Relaxed surfaces of KAgTe (P63/mmc)

Miller indices refer to the conventional cell with roughly a = 4.8 Å, c = 9.5 Å. A slab's termination, or an adsorbate's site, needn't be the most stable one. Unless it was free, the lattice is the bulk crystal's, which may come from another functional.

A (11-24) slab (14 Ag, 14 K and 14 Te atoms), relaxed in r2SCAN+rVV10:
42
Lattice="8.2749 0 0 0 13.3434 0 0 0 25.5643" pbc="T T F"
Te 5.575 1.649 7.523
Te 2.7 8.321 7.523
K 4.209 4.816 7.64
K 4.065 11.488 7.64
Ag 3.108 1.201 8.247
Ag 5.167 7.873 8.247
Ag 1.582 6.605 9.298
Ag 6.693 13.276 9.298
K 8.229 3.16 9.373
K 0.046 9.831 9.373
Te 7.057 6.515 9.477
Te 1.218 13.186 9.477
Te 2.772 4.775 10.994
Ag 5.533 4.837 11.046
Te 5.503 11.447 10.994
Ag 2.742 11.509 11.046
K 4.201 1.48 11.253
K 4.074 8.152 11.253
Ag 1.404 3.165 12.782
Te 6.922 3.165 12.782
K 0 6.501 12.782
Te 1.353 9.837 12.782
Ag 6.871 9.837 12.782
K 0 13.173 12.782
K 4.201 4.85 14.311
K 4.074 11.522 14.311
Ag 5.533 1.493 14.519
Ag 2.742 8.165 14.519
Te 2.772 1.555 14.571
Te 5.503 8.227 14.571
Te 1.218 6.488 16.087
Te 7.057 13.159 16.087
K 8.229 3.171 16.192
K 0.046 9.843 16.192
Ag 6.693 6.398 16.266
Ag 1.582 13.069 16.266
Ag 3.108 5.13 17.317
Ag 5.167 11.801 17.317
K 4.209 1.515 17.924
K 4.065 8.186 17.924
Te 5.575 4.681 18.041
Te 2.7 11.353 18.041

A (0001) slab (8 Ag, 8 K and 8 Te atoms), relaxed in r2SCAN+rVV10:
24
Lattice="4.7775 0 0 0 8.2749 0 0 0 34.1878" pbc="T T F"
K 0 8.152 8.099
Te 2.389 1.374 9.986
Ag 0 2.791 10.015
Te 0 5.513 10.198
Ag 2.389 6.864 10.252
K 0 0.05 12.443
K 2.389 4.081 12.418
Ag 0 5.515 14.708
Te 2.389 6.897 14.738
Ag 2.389 1.378 14.8
Te 0 2.759 14.788
K 2.389 4.171 17.091
K 0 8.241 17.097
Te 2.389 1.379 19.4
Ag 0 2.759 19.387
Te 0 5.516 19.45
Ag 2.389 6.897 19.48
K 2.389 4.087 21.744
K 0 0.056 21.769
Ag 0 5.549 23.936
Te 2.389 6.899 23.99
Ag 2.389 1.346 24.173
Te 0 2.764 24.202
K 2.389 4.26 26.089

A (11-23) slab (24 Ag, 24 K and 24 Te atoms), relaxed in r2SCAN+rVV10:
72
Lattice="12.4588 0 0 -5.496 15.6106 0 0 0 26.9193" pbc="T T F"
K 3.288 0.947 7.754
Te -2.182 6.483 7.863
Te -4.763 14.336 8
K 6.74 6.828 8.611
Ag 9.305 8.752 8.693
K 4.065 14.628 8.652
Ag -0.336 0.98 8.789
Te 3.361 7.124 8.936
Te 0.652 15.01 8.918
K 0.426 4.851 9.384
K -2.216 12.361 9.503
Ag 3.746 4.658 9.669
Ag 1.047 12.531 9.667
Ag 9.421 5.026 9.953
Ag 6.766 12.79 10.038
Te 10.418 2.382 10.22
Te 7.656 10.155 10.211
K 6.896 2.444 10.637
K 4.146 10.173 10.615
Ag 1.601 7.716 10.916
Te 3.281 2.425 10.968
Ag -1.093 15.423 10.973
Te 0.632 10.35 11.07
K -2.026 7.985 11.593
K 0.692 0.131 11.702
Ag 9.579 0.458 11.994
Te 7.679 5.656 12.002
Ag 6.831 8.277 12.045
Te 4.913 13.432 11.99
K 4.173 5.966 12.62
K 1.454 13.697 12.68
Ag 1.531 3.45 12.871
Te 0.632 6.046 12.902
Ag -1.159 11.243 12.948
Te -2.097 13.838 12.964
K 10.43 3.707 13.447
K 7.711 11.452 13.472
Te 7.778 1.322 13.955
Ag 6.84 3.916 13.971
Te 5.05 9.114 14.017
Ag 4.15 11.709 14.049
K 4.228 1.462 14.239
K 1.509 9.193 14.3
Te 0.769 1.727 14.929
Ag -1.149 6.883 14.875
Te -1.997 9.504 14.917
Ag -3.898 14.701 14.925
K 4.99 15.028 15.218
K 7.707 7.175 15.327
Te 5.049 4.81 15.85
Ag 1.278 15.347 15.946
Ag 4.081 7.443 16.004
Te 2.401 12.734 15.951
K 1.535 4.986 16.304
K -1.215 12.715 16.282
Te 10.484 5.005 16.708
Te 7.723 12.777 16.699
Ag 11.374 2.37 16.881
Ag 8.719 10.134 16.966
Ag 1.935 10.501 17.25
Ag 4.635 2.628 17.252
K 7.897 2.799 17.416
K 5.255 10.308 17.535
Te 5.03 0.149 18.001
Te 2.32 8.035 17.984
Ag 6.018 14.18 18.131
Ag 8.835 6.408 18.226
K 1.617 0.531 18.268
K -1.059 8.332 18.308
Te 10.444 0.824 18.919
Te 7.864 8.677 19.056
K 2.394 14.213 19.166

A (10-10) slab (8 Ag, 8 K and 8 Te atoms), relaxed in r2SCAN+rVV10:
24
Lattice="4.7775 0 0 0 9.3139 0 0 0 33.489" pbc="T T F"
Ag 2.389 2.328 8.12
Te 0 2.328 9.144
K 2.389 4.739 10.613
K 2.389 9.232 10.613
Ag 0 2.328 11.922
Te 0 6.985 11.895
Te 2.389 2.328 13.265
Ag 2.389 6.985 13.316
K 0 4.688 14.67
K 0 9.283 14.67
Ag 2.389 2.328 16.035
Te 2.389 6.985 16.093
Te 0 2.328 17.396
Ag 0 6.985 17.454
K 2.389 0.031 18.819
K 2.389 4.626 18.819
Ag 0 2.328 20.173
Te 0 6.985 20.224
Te 2.389 2.328 21.594
Ag 2.389 6.985 21.567
K 0 0.082 22.876
K 0 4.575 22.876
Te 2.389 6.985 24.345
Ag 0 6.985 25.369

A (11-22) slab (12 Ag, 12 K and 12 Te atoms), relaxed in r2SCAN+rVV10:
36
Lattice="8.2749 0 0 0 10.4677 0 0 0 28.3127" pbc="T T F"
K 8.08 10.263 7.813
Te 5.625 2.046 8.61
Te 6.862 7.199 8.565
Ag 3.15 1.71 9.346
Ag 1.053 7.035 9.402
K 8.242 4.004 9.816
K 4.268 9.149 9.852
Ag 5.712 6.132 10.793
Te 1.234 0.834 10.922
Ag 6.665 0.962 10.872
Te 2.919 6.163 11.034
K 4.191 3.073 12.099
K 8.161 8.257 12.131
Ag 2.74 10.291 13.011
Ag 1.407 5.13 13.084
Te 6.927 5.084 13.059
Te 5.493 10.359 13.115
K 0.038 1.972 14.137
K 4.175 7.188 14.176
Ag 5.544 4.031 15.228
Te 1.355 9.269 15.198
Te 2.789 4.076 15.253
Ag 6.877 9.337 15.302
K 4.024 0.903 16.182
K 0.053 6.087 16.213
Te 7.057 2.997 17.278
Ag 2.528 8.198 17.441
Te 5.372 8.326 17.391
Ag 1.574 3.029 17.52
K 0.131 0.012 18.461
K 4.104 5.157 18.497
Ag 5.191 2.126 18.91
Ag 7.287 7.45 18.967
Te 2.725 1.961 19.747
Te 1.487 7.114 19.703
K 3.942 9.365 20.5
